Relaxed point defects in Ag7V8O24 (Pm)

Each is one defect in a periodic cell, named by the atoms that it adds and removes. Nearby atoms may have rearranged, and its site needn't be the most stable one. Unless it was free, the lattice is the bulk crystal's, which may come from another functional.

One O vacancy (Ag21O71V24, net moment 0.4 μB), relaxed in r2SCAN:
116
Lattice="-1.8776 0 7.8968 0 10.6521 0 -17.5126 0 -0.0833" pbc="T T T"
O -14.164 0.005 -0.013
O -12.055 1.775 -0.02
O -14.164 3.546 -0.013
O -12.046 5.308 -0.049
O -14.161 7.101 -0.036
Ag -0.097 7.101 0.04
O -12.046 8.895 -0.049
Ag -0.049 3.617 0.068
Ag -0.049 10.586 0.068
V -5.677 0.03 0.502
V -14.48 1.775 0.516
V -5.677 3.52 0.502
V -14.49 5.328 0.475
V -5.681 7.101 0.487
V -14.49 8.875 0.475
O -7.339 0.133 0.69
O -7.339 3.417 0.69
O -7.346 7.101 0.699
O -16.103 1.775 0.792
O -16.115 5.342 0.767
O -16.115 8.861 0.767
O -11.729 7.101 1.546
O -11.734 0.01 1.628
O -3.022 1.775 1.638
O -11.734 3.54 1.628
O -3.082 5.34 1.664
O -3.082 8.863 1.664
O -9.736 1.775 1.857
O -9.751 5.319 1.919
O -9.751 8.883 1.919
O -5.049 0.004 2.007
O -5.049 3.547 2.007
O -13.804 5.335 2.022
V -11.441 5.329 2.04
O -5.063 7.101 1.991
O -1.14 7.101 2.045
O -13.804 8.868 2.022
V -11.441 8.874 2.04
O -13.8 1.775 2.07
V -11.385 1.775 2.064
O -1.133 3.584 2.061
O -1.133 10.619 2.061
V -2.857 3.594 2.198
V -2.866 7.101 2.201
V -2.857 10.609 2.198
Ag -8.447 0.029 2.801
Ag -8.447 3.522 2.801
Ag -8.455 7.101 2.826
Ag -17.458 1.775 2.882
Ag -17.436 5.34 2.907
Ag -17.436 8.863 2.907
Ag -13.975 3.586 3.562
Ag -13.934 7.101 3.583
Ag -13.975 10.617 3.562
O -11.706 5.379 3.693
O -11.706 8.824 3.693
O -11.535 1.775 3.78
O -3.034 3.553 3.835
O -3.029 7.101 3.837
O -3.034 10.649 3.835
O -7.572 1.775 4.024
O -7.674 5.302 4.011
O -7.674 8.901 4.011
O -16.429 0.005 4.086
O -16.429 3.546 4.086
O -16.413 7.101 4.082
Ag -10.667 0.065 4.922
Ag -10.667 3.486 4.922
Ag -10.708 7.101 4.919
Ag -2.179 1.775 5.035
Ag -2.145 5.328 5.027
Ag -2.145 8.875 5.027
V -7.176 1.775 5.627
V -16.672 0.008 5.749
V -16.672 3.542 5.749
V -7.821 5.318 5.65
V -16.65 7.101 5.749
V -7.821 8.885 5.65
O -14.315 0.021 5.79
O -5.442 1.775 5.795
O -14.315 3.529 5.79
O -9.556 5.246 5.821
O -5.707 5.229 5.809
O -14.346 7.101 5.797
O -9.556 8.957 5.821
O -5.707 8.974 5.809
O -18.362 0.01 5.86
O -18.362 3.541 5.86
O -18.339 7.101 5.863
O -7.733 0.145 6.12
O -7.733 3.406 6.12
O -7.663 7.101 6.081
O -16.396 1.775 6.246
O -16.392 5.316 6.24
O -16.392 8.887 6.24
O -11.993 0.038 7.019
O -11.993 3.513 7.019
O -12.013 7.101 7.008
O -3.38 5.365 7.061
O -3.38 8.838 7.061
O -3.261 1.775 7.244
V -13.633 0.012 7.301
V -13.633 3.539 7.301
V -5.027 5.333 7.304
V -13.636 7.101 7.306
V -5.027 8.87 7.304
Ag -10.491 1.775 7.509
V -4.88 1.775 7.537
Ag -10.562 5.305 7.824
O -7.315 5.292 7.827
O -5.367 7.101 7.795
Ag -10.562 8.898 7.824
O -7.315 8.911 7.827
O -5.246 0.005 7.868
O -7.11 1.775 7.863
O -5.246 3.545 7.868
